Relaxed structures from a DFT study of Ti substituting for Si at the coincidence interface of Si-terminated CoSi2(111) with Ta-terminated WC-type TaN(0001)

They can include metastable forms and reference structures, such as a clean host or a free molecule. Learned potentials proposed many of the starting structures, and made any amorphous part.

A periodic cell (Co35N36Si69Ta48Ti), relaxed in r2SCAN with the first 45 atoms held:
189
Lattice="9.3964 3.255 0 -7.5171 6.51 0 -0.1639 0.9145 26.5371" pbc="T T T"
Si 1.687 0.742 0.128
Si -0.131 4.011 0.103
Si 3.576 4.045 0.129
Si 7.318 3.988 0.099
Si -3.946 4.058 0.101
Si -2.024 7.272 0.135
Si 1.707 7.274 0.096
N 1.868 2.199 21.622
N -0.972 2.737 21.575
N 6.531 3.838 21.599
N 3.727 4.382 21.619
N 0.939 4.903 21.608
N -1.88 5.462 21.583
N -4.708 6.033 21.604
N 5.61 6.568 21.572
N -2.832 8.194 21.626
N 2.803 7.103 21.67
N -0.011 7.632 21.677
N 1.852 9.805 21.669
Ta 0.573 3.221 23.025
Ta 5.259 4.99 23.018
Ta -3.072 6.56 23.031
Ta -2.212 3.837 23.082
Ta 8.086 4.396 23.073
Ta 2.438 5.461 23.113
Ta -0.325 5.97 23.085
Ta -5.94 7.055 23.11
Ta 4.397 7.661 23.074
Ta -1.253 8.77 23.114
Ta 3.425 2.756 23.169
Ta 1.547 8.18 23.328
Si 5.187 3.729 25.204
Si 1.699 3.808 25.207
Si 3.328 7.011 25.234
Si -0.369 7.232 25.238
Si -4.138 7.261 25.209
Si 1.672 10.322 25.232
Si -2.219 3.852 25.54
Co -0.35 2.758 25.626
Co -2.204 6.015 25.647
Co 5.301 6.028 25.629
Co -5.937 5.936 25.697
Co 1.456 6.027 25.702
Co -0.284 9.345 25.703
Co 3.421 2.764 26.134
Si -0.176 1.837 1.572
Si -5.81 5.093 1.583
Si -2.04 5.103 1.579
Si 1.699 5.104 1.586
Si 5.46 5.11 1.573
Si -0.163 8.363 1.587
Si 3.588 1.845 1.788
Co -3.924 4.016 2.342
Co -0.174 4.006 2.347
Co 7.341 4.025 2.342
Co 1.673 0.739 2.378
Co 3.585 4.053 2.381
Co -2.013 7.254 2.386
Co 1.708 7.27 2.351
Si -2.053 2.932 3.149
Si -3.926 6.175 3.148
Si 3.591 6.211 3.15
Si 1.698 2.929 3.154
Si 5.476 2.939 3.152
Si -0.147 6.165 3.158
Si 1.681 9.429 3.156
Si -3.931 4.009 4.66
Si -0.175 4.012 4.668
Si 3.583 4.008 4.685
Si 7.346 4.022 4.663
Si -5.812 7.26 4.682
Si -2.044 7.271 4.69
Si 1.703 7.264 4.672
Co -2.055 2.936 5.445
Co 1.701 2.918 5.441
Co 5.475 2.936 5.437
Co -3.92 6.178 5.43
Co 3.585 6.173 5.435
Co 1.7 9.437 5.443
Co -0.173 6.179 5.453
Si -0.184 1.842 6.207
Si 3.592 1.841 6.189
Si -2.047 5.095 6.236
Si 1.705 5.089 6.206
Si 5.469 5.102 6.225
Si 3.589 8.347 6.167
Si -0.17 8.353 6.219
Si -2.076 2.945 7.743
Si 1.7 2.907 7.735
Si 5.483 2.946 7.725
Si 3.578 6.14 7.726
Si -3.901 6.193 7.718
Si -0.175 6.171 7.746
Si 1.713 9.428 7.733
Co 3.642 8.309 8.448
Co -0.224 1.849 8.524
Co 3.632 1.858 8.503
Co 1.694 5.064 8.513
Co -0.173 8.352 8.531
Co -2.047 5.099 8.575
Co 5.458 5.105 8.553
Si -5.809 7.256 9.136
Si 1.733 7.258 9.19
Si -3.898 4.002 9.343
Si -0.18 4.012 9.345
Si 3.58 4.022 9.33
Si 7.317 4 9.309
Si -2.028 7.261 9.313
Si 3.634 8.321 10.687
Si -0.225 1.836 10.771
Ti 3.554 1.775 10.841
Si -2.072 5.117 10.845
Si 1.699 5.09 10.768
Si 5.438 5.09 10.818
Si -0.215 8.365 10.783
Co -5.9 7.218 11.367
Co 1.764 7.324 11.447
Co -3.829 3.916 11.842
Co 7.239 3.917 11.763
Co -0.205 4.103 11.786
Co 3.515 4.1 11.797
Co -2.118 7.192 11.966
Si -0.028 6.347 12.081
Si -1.963 2.757 12.232
Si 5.326 2.958 12.208
Si 3.592 6.294 12.173
Si 1.659 2.805 12.255
Si -4.214 6.087 12.297
Si 1.732 9.488 12.262
Ta 5.324 4.946 14.139
Ta 3.433 2.786 14.277
Ta 8.124 4.363 14.339
Ta 2.457 5.452 14.327
Ta -5.965 7.119 14.251
Ta 4.396 7.665 14.347
Ta 0.535 3.32 14.425
Ta -2.218 3.906 14.411
Ta 1.556 8.105 14.375
Ta -1.203 8.68 14.372
Ta -0.377 5.983 14.451
Ta -3.097 6.596 14.458
N 3.745 4.384 15.744
N 1.866 2.223 15.787
N -0.989 2.748 15.85
N 6.559 3.849 15.772
N -4.718 6.024 15.817
N 5.604 6.561 15.792
N 2.81 7.074 15.824
N -2.818 8.207 15.846
N 1.868 9.795 15.792
N 0.919 4.914 15.877
N -1.914 5.483 15.916
N -0.004 7.628 15.877
Ta 3.43 2.761 17.246
Ta 5.302 4.927 17.218
Ta -5.972 7.098 17.248
Ta 0.608 3.291 17.281
Ta -2.22 3.836 17.284
Ta 8.124 4.379 17.258
Ta 2.492 5.466 17.264
Ta -0.327 6.01 17.313
Ta -3.159 6.565 17.297
Ta 4.359 7.638 17.261
Ta 1.554 8.18 17.285
Ta -1.268 8.732 17.276
N 1.867 2.208 18.715
N -0.964 2.745 18.721
N 6.554 3.844 18.706
N 3.74 4.382 18.705
N 0.93 4.924 18.73
N -1.897 5.468 18.735
N -4.726 6.014 18.719
N 5.609 6.55 18.705
N 2.799 7.097 18.734
N -0.01 7.644 18.747
N -2.838 8.195 18.727
N 1.861 9.804 18.728
Ta 5.299 4.924 20.147
Ta 3.426 2.757 20.182
Ta 0.612 3.291 20.164
Ta -2.214 3.838 20.162
Ta 8.118 4.373 20.171
Ta 2.491 5.47 20.185
Ta -0.321 6.011 20.192
Ta -3.151 6.559 20.17
Ta -5.974 7.095 20.182
Ta 4.36 7.646 20.173
Ta 1.548 8.181 20.232
Ta -1.27 8.723 20.189

A periodic cell (Co35N36Si69Ta48Ti), relaxed in r2SCAN with the first 45 atoms held:
189
Lattice="9.3964 3.255 0 -7.5171 6.51 0 -0.1639 0.9145 26.5371" pbc="T T T"
Si 1.687 0.742 0.128
Si -0.131 4.011 0.103
Si 3.576 4.045 0.129
Si 7.318 3.988 0.099
Si -3.946 4.058 0.101
Si -2.024 7.272 0.135
Si 1.707 7.274 0.096
N 1.868 2.199 21.622
N -0.972 2.737 21.575
N 6.531 3.838 21.599
N 3.727 4.382 21.619
N 0.939 4.903 21.608
N -1.88 5.462 21.583
N -4.708 6.033 21.604
N 5.61 6.568 21.572
N -2.832 8.194 21.626
N 2.803 7.103 21.67
N -0.011 7.632 21.677
N 1.852 9.805 21.669
Ta 0.573 3.221 23.025
Ta 5.259 4.99 23.018
Ta -3.072 6.56 23.031
Ta -2.212 3.837 23.082
Ta 8.086 4.396 23.073
Ta 2.438 5.461 23.113
Ta -0.325 5.97 23.085
Ta -5.94 7.055 23.11
Ta 4.397 7.661 23.074
Ta -1.253 8.77 23.114
Ta 3.425 2.756 23.169
Ta 1.547 8.18 23.328
Si 5.187 3.729 25.204
Si 1.699 3.808 25.207
Si 3.328 7.011 25.234
Si -0.369 7.232 25.238
Si -4.138 7.261 25.209
Si 1.672 10.322 25.232
Si -2.219 3.852 25.54
Co -0.35 2.758 25.626
Co -2.204 6.015 25.647
Co 5.301 6.028 25.629
Co -5.937 5.936 25.697
Co 1.456 6.027 25.702
Co -0.284 9.345 25.703
Co 3.421 2.764 26.134
Si -0.178 1.841 1.572
Si -5.811 5.097 1.584
Si -2.041 5.106 1.58
Si 1.699 5.107 1.587
Si 5.46 5.115 1.574
Si -0.165 8.366 1.588
Si 3.586 1.848 1.79
Co -3.923 4.022 2.345
Co -0.175 4.009 2.349
Co 7.34 4.029 2.345
Co 1.671 0.743 2.38
Co 3.587 4.057 2.381
Co -2.014 7.256 2.388
Co 1.706 7.272 2.351
Si -2.054 2.937 3.152
Si 1.699 2.934 3.155
Si 5.475 2.942 3.156
Si -3.928 6.181 3.156
Si -0.149 6.168 3.161
Si 3.591 6.216 3.15
Si 1.679 9.432 3.155
Si -3.934 4.025 4.665
Si -0.174 4.015 4.671
Si 3.588 4.02 4.686
Si 7.342 4.029 4.666
Si -5.816 7.269 4.685
Si -2.044 7.276 4.694
Si 1.699 7.268 4.672
Co 1.711 2.93 5.443
Co 5.475 2.943 5.442
Co -3.927 6.197 5.443
Co 3.584 6.188 5.434
Co 1.695 9.439 5.444
Co -2.062 2.946 5.452
Co -0.174 6.177 5.456
Si -0.178 1.851 6.177
Si 3.596 1.855 6.217
Si -2.057 5.109 6.245
Si 1.71 5.101 6.214
Si 5.462 5.109 6.228
Si -0.175 8.352 6.221
Si 3.587 8.357 6.177
Si 1.704 2.925 7.738
Si 5.485 2.947 7.728
Si -3.908 6.221 7.73
Si 3.579 6.164 7.729
Si 1.705 9.441 7.74
Si -2.09 2.962 7.755
Si -0.183 6.174 7.751
Co -0.225 1.877 8.494
Co 3.628 1.883 8.533
Co 1.7 5.086 8.522
Co -0.185 8.341 8.533
Co 3.639 8.335 8.462
Co -2.076 5.128 8.583
Co 5.44 5.097 8.555
Si -5.818 7.275 9.153
Si 1.741 7.28 9.212
Si -3.908 3.997 9.347
Si 3.566 4.026 9.341
Si 7.309 3.997 9.305
Si -0.195 4.061 9.333
Si -2.05 7.275 9.351
Si 3.671 8.346 10.716
Si 3.601 1.824 10.782
Ti -0.168 1.862 10.819
Si 1.707 5.088 10.782
Si 5.459 5.077 10.819
Si -0.178 8.354 10.776
Si -2.055 5.109 10.858
Co -5.777 7.258 11.382
Co 1.81 7.301 11.472
Co -3.832 3.934 11.84
Co 7.246 3.885 11.758
Co 3.549 4.085 11.79
Co -0.192 4.122 11.85
Co -2.088 7.201 11.914
Si -0.008 6.381 12.108
Si 5.313 2.91 12.18
Si 3.63 6.266 12.159
Si 1.81 9.466 12.241
Si -2.022 2.755 12.26
Si 1.764 2.825 12.262
Si -4.13 6.132 12.275
Ta 5.322 4.943 14.132
Ta 3.444 2.792 14.31
Ta 8.137 4.357 14.305
Ta 2.453 5.443 14.302
Ta -5.945 7.116 14.256
Ta 4.389 7.665 14.334
Ta 0.537 3.304 14.408
Ta -2.22 3.909 14.425
Ta 1.551 8.1 14.37
Ta -1.206 8.682 14.367
Ta -0.395 5.976 14.457
Ta -3.095 6.588 14.471
N 3.744 4.388 15.748
N 1.869 2.222 15.792
N -0.985 2.745 15.844
N 6.565 3.849 15.759
N -4.719 6.022 15.818
N 5.6 6.559 15.789
N 2.809 7.071 15.813
N 1.869 9.791 15.784
N 0.914 4.908 15.868
N -1.913 5.477 15.927
N -0.004 7.627 15.873
N -2.816 8.206 15.854
Ta 8.124 4.378 17.249
Ta 5.303 4.926 17.215
Ta -5.973 7.095 17.248
Ta 3.431 2.76 17.252
Ta 0.608 3.289 17.276
Ta -2.22 3.832 17.285
Ta 2.491 5.464 17.257
Ta -0.326 6.009 17.313
Ta -3.158 6.564 17.302
Ta 4.357 7.636 17.257
Ta 1.554 8.178 17.28
Ta -1.267 8.731 17.275
N 1.867 2.206 18.715
N -0.963 2.743 18.718
N 6.555 3.843 18.703
N 3.74 4.383 18.704
N 0.931 4.922 18.727
N -1.896 5.466 18.737
N -4.727 6.012 18.718
N 5.609 6.549 18.704
N 2.798 7.095 18.731
N -0.01 7.643 18.746
N -2.837 8.194 18.729
N 1.86 9.803 18.725
Ta 5.299 4.923 20.146
Ta 3.426 2.757 20.183
Ta 0.612 3.291 20.163
Ta -2.214 3.837 20.161
Ta 8.119 4.372 20.169
Ta 2.491 5.469 20.183
Ta -0.321 6.01 20.191
Ta -3.151 6.559 20.171
Ta -5.974 7.094 20.181
Ta 4.36 7.645 20.172
Ta 1.549 8.18 20.231
Ta -1.27 8.722 20.189

A periodic cell (Co35N36Si69Ta48Ti), relaxed in r2SCAN with the first 45 atoms held:
189
Lattice="9.3964 3.255 0 -7.5171 6.51 0 -0.1639 0.9145 26.5371" pbc="T T T"
Si 1.687 0.742 0.128
Si -0.131 4.011 0.103
Si 3.576 4.045 0.129
Si 7.318 3.988 0.099
Si -3.946 4.058 0.101
Si -2.024 7.272 0.135
Si 1.707 7.274 0.096
N 1.868 2.199 21.622
N -0.972 2.737 21.575
N 6.531 3.838 21.599
N 3.727 4.382 21.619
N 0.939 4.903 21.608
N -1.88 5.462 21.583
N -4.708 6.033 21.604
N 5.61 6.568 21.572
N -2.832 8.194 21.626
N 2.803 7.103 21.67
N -0.011 7.632 21.677
N 1.852 9.805 21.669
Ta 0.573 3.221 23.025
Ta 5.259 4.99 23.018
Ta -3.072 6.56 23.031
Ta -2.212 3.837 23.082
Ta 8.086 4.396 23.073
Ta 2.438 5.461 23.113
Ta -0.325 5.97 23.085
Ta -5.94 7.055 23.11
Ta 4.397 7.661 23.074
Ta -1.253 8.77 23.114
Ta 3.425 2.756 23.169
Ta 1.547 8.18 23.328
Si 5.187 3.729 25.204
Si 1.699 3.808 25.207
Si 3.328 7.011 25.234
Si -0.369 7.232 25.238
Si -4.138 7.261 25.209
Si 1.672 10.322 25.232
Si -2.219 3.852 25.54
Co -0.35 2.758 25.626
Co -2.204 6.015 25.647
Co 5.301 6.028 25.629
Co -5.937 5.936 25.697
Co 1.456 6.027 25.702
Co -0.284 9.345 25.703
Co 3.421 2.764 26.134
Si -0.171 1.787 1.573
Si 1.709 5.05 1.588
Si -2.03 5.054 1.579
Si 5.472 5.06 1.576
Si -0.154 8.31 1.591
Si 3.593 8.301 1.584
Si 3.596 1.772 1.792
Co -0.162 3.947 2.344
Co -3.914 3.962 2.341
Co 7.35 3.962 2.345
Co 1.675 0.678 2.382
Co 3.602 3.987 2.381
Co -2.002 7.192 2.392
Co 1.72 7.206 2.353
Si -2.042 2.865 3.139
Si 3.608 6.143 3.146
Si 1.713 2.861 3.157
Si 5.49 2.864 3.17
Si -3.919 6.107 3.157
Si -0.135 6.095 3.163
Si 1.69 9.354 3.166
Si -3.908 3.891 4.658
Si -0.149 3.881 4.662
Si 3.623 3.873 4.693
Si 7.363 3.881 4.665
Si -5.801 7.126 4.685
Si -2.018 7.128 4.698
Si 1.731 7.134 4.675
Co -2.039 2.794 5.427
Co 1.738 2.784 5.442
Co 3.622 6.043 5.434
Co -3.912 6.051 5.442
Co 5.509 2.778 5.469
Co -0.137 6.037 5.457
Co 1.712 9.286 5.461
Si -0.154 1.703 6.161
Si 3.62 1.698 6.22
Si 1.747 4.949 6.203
Si 5.496 4.943 6.229
Si -2.028 4.953 6.203
Si 3.612 8.201 6.211
Si -0.145 8.184 6.274
Si -2.049 2.731 7.719
Si 1.753 2.713 7.725
Si -3.896 5.98 7.733
Si 3.647 5.956 7.727
Si 5.538 2.717 7.762
Si -0.138 5.982 7.752
Si 1.732 9.165 7.75
Co -0.194 1.59 8.445
Co 3.666 1.635 8.54
Co -2.045 4.89 8.511
Co 1.777 4.894 8.503
Co 3.645 8.083 8.528
Co 5.51 4.881 8.563
Co -0.131 8.101 8.639
Si -0.143 3.785 9.107
Si -5.788 7.047 9.102
Si 3.637 3.784 9.31
Si 7.344 3.731 9.368
Si -3.867 3.779 9.351
Si -1.991 7.016 9.393
Si 1.758 7.036 9.365
Si -0.207 1.476 10.693
Si 1.835 4.87 10.745
Si -1.968 4.807 10.775
Si 5.533 4.839 10.831
Si -3.871 8.072 10.785
Si 3.662 8.072 10.783
Ti -0.105 8.042 11.121
Co -0.03 3.62 11.301
Co -5.771 7.016 11.307
Co 3.588 3.821 11.736
Co -3.755 3.72 11.818
Co 7.246 3.732 11.917
Co -1.965 6.817 11.946
Co 1.867 7.032 11.888
Si 1.755 2.536 12.224
Si -1.804 2.634 12.207
Si 5.277 2.618 12.246
Si 0.063 5.577 12.157
Si 3.755 5.971 12.185
Si -4.07 5.931 12.252
Si 1.886 9.396 12.292
Ta 5.321 4.942 14.157
Ta 3.419 2.82 14.326
Ta 0.52 3.385 14.312
Ta -2.25 3.936 14.35
Ta 2.425 5.478 14.328
Ta -5.954 7.138 14.27
Ta 4.36 7.664 14.285
Ta 8.132 4.405 14.367
Ta 1.528 8.174 14.428
Ta -1.214 8.736 14.421
Ta -0.371 6.123 14.462
Ta -3.127 6.651 14.45
N 1.842 2.258 15.775
N -0.989 2.8 15.807
N 6.565 3.889 15.803
N 3.74 4.423 15.765
N 0.9 4.957 15.844
N -4.727 6.038 15.801
N 5.603 6.587 15.754
N 2.791 7.105 15.826
N 1.868 9.835 15.817
N -1.916 5.52 15.89
N -0.009 7.684 15.921
N -2.836 8.249 15.859
Ta 5.299 4.957 17.22
Ta -5.976 7.124 17.249
Ta 4.356 7.662 17.245
Ta 3.417 2.789 17.255
Ta 0.6 3.323 17.252
Ta -2.223 3.868 17.259
Ta 8.122 4.415 17.262
Ta 2.486 5.491 17.26
Ta -0.337 6.037 17.31
Ta -3.164 6.587 17.29
Ta 1.553 8.209 17.306
Ta -1.276 8.762 17.298
N 1.859 2.229 18.71
N -0.965 2.771 18.71
N 6.551 3.867 18.711
N 3.735 4.404 18.707
N 0.924 4.94 18.722
N -1.901 5.483 18.729
N -4.729 6.029 18.713
N 5.608 6.572 18.698
N 2.799 7.114 18.734
N -2.844 8.21 18.732
N 1.859 9.826 18.733
N -0.015 7.661 18.756
Ta 5.297 4.936 20.148
Ta 3.423 2.767 20.183
Ta 0.609 3.302 20.158
Ta -2.215 3.848 20.155
Ta 8.117 4.385 20.172
Ta 2.488 5.48 20.184
Ta -0.323 6.019 20.191
Ta -3.153 6.568 20.168
Ta -5.975 7.105 20.181
Ta 4.36 7.655 20.17
Ta 1.547 8.19 20.237
Ta -1.273 8.732 20.194

A periodic cell (Co35N36Si69Ta48Ti), relaxed in r2SCAN with the first 45 atoms held:
189
Lattice="9.3964 3.255 0 -7.5171 6.51 0 -0.1639 0.9145 26.5371" pbc="T T T"
Si 1.687 0.742 0.128
Si -0.131 4.011 0.103
Si 3.576 4.045 0.129
Si 7.318 3.988 0.099
Si -3.946 4.058 0.101
Si -2.024 7.272 0.135
Si 1.707 7.274 0.096
N 1.868 2.199 21.622
N -0.972 2.737 21.575
N 6.531 3.838 21.599
N 3.727 4.382 21.619
N 0.939 4.903 21.608
N -1.88 5.462 21.583
N -4.708 6.033 21.604
N 5.61 6.568 21.572
N -2.832 8.194 21.626
N 2.803 7.103 21.67
N -0.011 7.632 21.677
N 1.852 9.805 21.669
Ta 0.573 3.221 23.025
Ta 5.259 4.99 23.018
Ta -3.072 6.56 23.031
Ta -2.212 3.837 23.082
Ta 8.086 4.396 23.073
Ta 2.438 5.461 23.113
Ta -0.325 5.97 23.085
Ta -5.94 7.055 23.11
Ta 4.397 7.661 23.074
Ta -1.253 8.77 23.114
Ta 3.425 2.756 23.169
Ta 1.547 8.18 23.328
Si 5.187 3.729 25.204
Si 1.699 3.808 25.207
Si 3.328 7.011 25.234
Si -0.369 7.232 25.238
Si -4.138 7.261 25.209
Si 1.672 10.322 25.232
Si -2.219 3.852 25.54
Co -0.35 2.758 25.626
Co -2.204 6.015 25.647
Co 5.301 6.028 25.629
Co -5.937 5.936 25.697
Co 1.456 6.027 25.702
Co -0.284 9.345 25.703
Co 3.421 2.764 26.134
Si -0.179 1.833 1.571
Si -5.812 5.091 1.581
Si -2.041 5.1 1.577
Si 1.698 5.1 1.584
Si 5.458 5.109 1.57
Si -0.166 8.361 1.586
Si 3.584 1.838 1.79
Co -3.925 4.015 2.339
Co -0.174 4.001 2.344
Co 7.336 4.022 2.341
Co 1.704 7.265 2.346
Co 1.67 0.733 2.375
Co 3.585 4.048 2.375
Co -2.016 7.25 2.384
Si -2.055 2.929 3.143
Si 3.589 6.208 3.138
Si 1.675 9.425 3.149
Si 1.696 2.923 3.152
Si 5.472 2.933 3.155
Si -3.929 6.171 3.151
Si -0.151 6.159 3.153
Si -3.936 4.008 4.654
Si -0.173 3.999 4.662
Si 3.582 3.999 4.677
Si 7.329 4.011 4.661
Si -5.817 7.254 4.676
Si -2.046 7.259 4.687
Si 1.697 7.254 4.662
Co -2.063 2.932 5.438
Co 1.71 2.911 5.44
Co 5.455 2.918 5.447
Co -3.923 6.179 5.435
Co -0.173 6.164 5.445
Co 3.581 6.163 5.42
Co 1.686 9.427 5.432
Si 3.581 8.339 6.138
Si -0.186 1.835 6.177
Si 3.586 1.83 6.226
Si -2.05 5.09 6.233
Si 1.705 5.08 6.206
Si 5.464 5.091 6.212
Si -0.183 8.338 6.205
Si -2.088 2.938 7.732
Si 1.704 2.908 7.719
Si 5.461 2.925 7.728
Si 3.573 6.121 7.704
Si -3.893 6.185 7.715
Si -0.177 6.154 7.735
Si 1.686 9.411 7.714
Co 3.641 8.289 8.404
Co -0.218 1.86 8.479
Co 1.698 5.05 8.524
Co 5.444 5.081 8.54
Co -0.205 8.326 8.513
Co 3.602 1.841 8.574
Co -2.054 5.098 8.579
Si -5.848 7.215 9.05
Si 1.732 7.257 9.164
Si -3.889 3.98 9.314
Si -0.19 4.021 9.328
Si 3.577 4.007 9.336
Si 7.332 3.989 9.272
Si -2.051 7.247 9.346
Si 3.703 8.296 10.65
Si -0.2 1.908 10.721
Si 3.649 1.852 10.819
Si 1.709 5.027 10.775
Si -2.043 5.109 10.846
Si 5.461 5.089 10.797
Si -0.188 8.334 10.763
Co -5.8 7.284 11.247
Co 1.832 7.257 11.417
Co 7.28 3.925 11.661
Co -3.802 3.936 11.829
Co 3.546 4.05 11.803
Co -0.179 4.098 11.795
Co -2.098 7.198 11.936
Si 3.651 6.242 12.145
Si 0.006 6.349 12.087
Ti 1.857 9.459 12.13
Si -1.934 2.736 12.244
Si 1.701 2.768 12.236
Si 5.362 2.929 12.173
Si -4.19 6.155 12.255
Ta 5.325 4.944 14.136
Ta 3.457 2.794 14.298
Ta 2.457 5.453 14.31
Ta -5.945 7.133 14.312
Ta 4.368 7.681 14.309
Ta 0.543 3.312 14.409
Ta -2.22 3.901 14.411
Ta 8.134 4.365 14.362
Ta -0.385 5.975 14.449
Ta 1.545 8.121 14.411
Ta -1.178 8.694 14.364
Ta -3.095 6.591 14.457
N 1.873 2.233 15.803
N 6.561 3.848 15.783
N 3.745 4.393 15.75
N -4.717 6.023 15.822
N 5.6 6.564 15.778
N 2.808 7.072 15.826
N -2.816 8.205 15.847
N 1.872 9.802 15.819
N -0.979 2.755 15.854
N 0.918 4.915 15.871
N -1.912 5.479 15.918
N -0.007 7.627 15.883
Ta 5.303 4.93 17.217
Ta 3.433 2.764 17.252
Ta 0.61 3.296 17.282
Ta -2.22 3.837 17.282
Ta 8.125 4.383 17.267
Ta 2.493 5.467 17.261
Ta -0.327 6.011 17.313
Ta -3.156 6.565 17.297
Ta -5.969 7.1 17.263
Ta 4.361 7.638 17.255
Ta 1.554 8.182 17.294
Ta -1.268 8.733 17.278
N 1.869 2.211 18.719
N -0.963 2.749 18.722
N 6.554 3.845 18.708
N 3.741 4.385 18.706
N 0.931 4.926 18.73
N -1.896 5.469 18.736
N -4.724 6.013 18.72
N 5.609 6.552 18.704
N 2.8 7.097 18.734
N -0.011 7.644 18.749
N -2.837 8.195 18.729
N 1.862 9.805 18.735
Ta 5.299 4.925 20.147
Ta 3.427 2.758 20.184
Ta 0.612 3.293 20.165
Ta -2.214 3.839 20.162
Ta 8.118 4.374 20.174
Ta 2.491 5.471 20.185
Ta -0.321 6.011 20.192
Ta -3.15 6.56 20.171
Ta -5.973 7.096 20.186
Ta 4.361 7.646 20.173
Ta 1.549 8.181 20.235
Ta -1.27 8.723 20.19

A slab (Co35N36Si69Ta48Ti), relaxed in r2SCAN with the first 45 atoms held:
189
Lattice="9.3964 3.255 0 -7.5171 6.51 0 0 0 37.41" pbc="T T F"
N -0.974 2.744 13.722
N -3.788 3.32 13.722
N 6.529 3.841 13.749
N 0.934 4.908 13.749
N -1.882 5.469 13.722
N -4.71 6.039 13.749
N -0.03 0.044 13.817
N 4.682 1.687 13.768
N 1.865 2.205 13.768
N 3.722 4.386 13.768
N 2.799 7.108 13.817
N -0.016 7.635 13.817
Ta -1.312 1.146 15.223
Ta 0.571 3.227 15.17
Ta -2.215 3.844 15.227
Ta -5.002 4.412 15.223
Ta 5.255 4.995 15.17
Ta -0.329 5.974 15.223
Ta -3.073 6.565 15.17
Ta 1.574 0.55 15.258
Ta 6.261 2.263 15.258
Ta 3.423 2.759 15.314
Ta 2.434 5.465 15.258
Ta 1.544 8.184 15.473
Si -0.207 0.553 17.38
Si 5.188 3.728 17.352
Si 1.702 3.803 17.352
Si 3.328 7.006 17.38
Si -0.368 7.228 17.38
Si -4.138 7.257 17.352
Si -2.215 3.844 17.686
Co -0.345 2.753 17.779
Co 7.234 2.831 17.846
Co -5.937 5.933 17.846
Co -2.204 6.009 17.779
Co 1.456 6.023 17.846
Co 5.302 6.026 17.779
Co 3.423 2.759 18.279
Si 1.526 1.652 18.813
Si -0.294 4.922 18.784
Si 7.155 4.897 18.784
Si -4.108 4.968 18.784
Si 3.413 4.956 18.813
Si -2.187 8.18 18.813
Si 1.544 8.184 18.778
Ta 1.543 0.589 6.506
Ta -1.275 1.131 6.504
Ta 6.243 2.217 6.506
Ta 3.423 2.76 6.504
Ta 0.604 3.302 6.502
Ta -2.215 3.845 6.5
Ta -5.035 4.388 6.504
Ta 5.302 4.929 6.502
Ta 2.483 5.473 6.506
Ta -0.335 6.016 6.504
Ta -3.155 6.558 6.502
Ta 1.544 8.185 6.511
N -0.022 0.045 7.984
N 4.677 1.676 7.979
N 1.858 2.216 7.979
N -0.962 2.758 7.976
N -3.782 3.303 7.976
N 6.555 3.844 7.979
N 3.735 4.387 7.979
N 0.918 4.93 7.979
N -1.901 5.473 7.976
N -4.721 6.015 7.979
N 2.795 7.101 7.984
N -0.02 7.643 7.984
Ta 1.543 0.589 9.412
Ta -1.275 1.13 9.409
Ta 6.243 2.216 9.412
Ta 3.423 2.759 9.409
Ta 0.605 3.301 9.405
Ta -2.215 3.844 9.4
Ta -5.036 4.388 9.409
Ta 5.301 4.929 9.405
Ta 2.483 5.473 9.412
Ta -0.334 6.016 9.409
Ta -3.154 6.558 9.405
Ta 1.544 8.184 9.424
N -0.024 0.041 10.88
N 4.678 1.679 10.866
N 1.86 2.213 10.866
N -0.964 2.755 10.857
N -3.784 3.306 10.857
N 6.554 3.842 10.862
N 3.732 4.386 10.866
N 0.92 4.93 10.862
N -1.897 5.473 10.857
N -4.722 6.017 10.862
N 2.793 7.104 10.88
N -0.017 7.643 10.88
Ta 1.541 0.589 12.331
Ta -1.28 1.123 12.32
Ta 6.244 2.214 12.331
Ta 3.423 2.759 12.331
Ta 0.607 3.297 12.304
Ta -2.215 3.844 12.299
Ta -5.039 4.396 12.32
Ta 5.297 4.929 12.304
Ta 2.485 5.475 12.331
Ta -0.325 6.014 12.32
Ta -3.152 6.562 12.304
Ta 1.544 8.184 12.376
Si -0.34 2.75 20.261
Si 7.19 2.764 20.268
Si -5.971 6.005 20.271
Si -2.202 6.014 20.259
Si 1.538 6.018 20.268
Si 5.297 6.024 20.257
Si 3.428 2.761 20.473
Co -4.084 4.93 21.031
Co -0.335 4.922 21.031
Co 7.174 4.936 21.03
Co 1.543 8.184 21.036
Co 1.511 1.655 21.07
Co 3.426 4.972 21.069
Co -2.176 8.163 21.069
Si -0.362 0.579 21.84
Si -2.212 3.845 21.832
Si 1.539 3.847 21.842
Si 5.311 3.847 21.843
Si -4.09 7.091 21.842
Si -0.31 7.08 21.848
Si 3.426 7.129 21.843
Si 1.543 1.673 23.385
Si -4.092 4.932 23.351
Si -0.333 4.927 23.354
Si 3.429 4.933 23.375
Si 7.184 4.935 23.351
Si -2.206 8.183 23.378
Si 1.549 8.184 23.36
Co -0.343 0.59 24.127
Co -2.215 3.847 24.128
Co 1.55 3.847 24.128
Co 5.311 3.845 24.133
Co -4.091 7.095 24.128
Co -0.326 7.093 24.141
Co 3.429 7.104 24.135
Si -0.331 2.761 24.896
Si 3.427 2.755 24.904
Si 7.186 2.753 24.895
Si -5.977 6.019 24.901
Si -2.21 6.014 24.89
Si 1.549 6.012 24.896
Si 5.305 6.014 24.89
Si -0.342 0.578 26.434
Si -2.239 3.858 26.43
Si 1.544 3.853 26.432
Si 5.331 3.855 26.431
Si -4.08 7.095 26.433
Si -0.329 7.095 26.446
Si 3.428 7.071 26.434
Co 7.179 2.747 27.199
Co -0.371 2.774 27.201
Co 3.458 2.779 27.207
Co -5.968 5.975 27.204
Co -2.203 6.011 27.196
Co 1.548 6.02 27.199
Co 5.305 6.01 27.202
Ti 1.547 1.674 28.043
Si -4.083 4.928 27.99
Si -0.326 4.926 27.991
Si 3.422 4.929 27.997
Si 7.182 4.916 27.992
Si -2.213 8.177 27.997
Si 1.547 8.182 27.995
Si -0.369 2.768 29.544
Si 3.456 2.778 29.546
Si 7.194 2.75 29.502
Si -5.964 5.975 29.544
Si -2.214 6.022 29.5
Si 1.54 6.006 29.502
Si 5.304 6.01 29.51
Co -4.068 4.918 30.281
Co -0.344 4.935 30.283
Co 3.421 4.948 30.289
Co 7.166 4.909 30.283
Co -2.196 8.183 30.29
Co 1.544 8.167 30.288
Co 1.546 1.671 30.374
Si -0.345 0.576 30.943
Si -2.208 3.828 30.942
Si 5.29 3.843 30.946
Si 1.54 3.857 30.942
Si -4.078 7.093 30.943
Si -0.331 7.095 30.945
Si 3.435 7.109 30.946
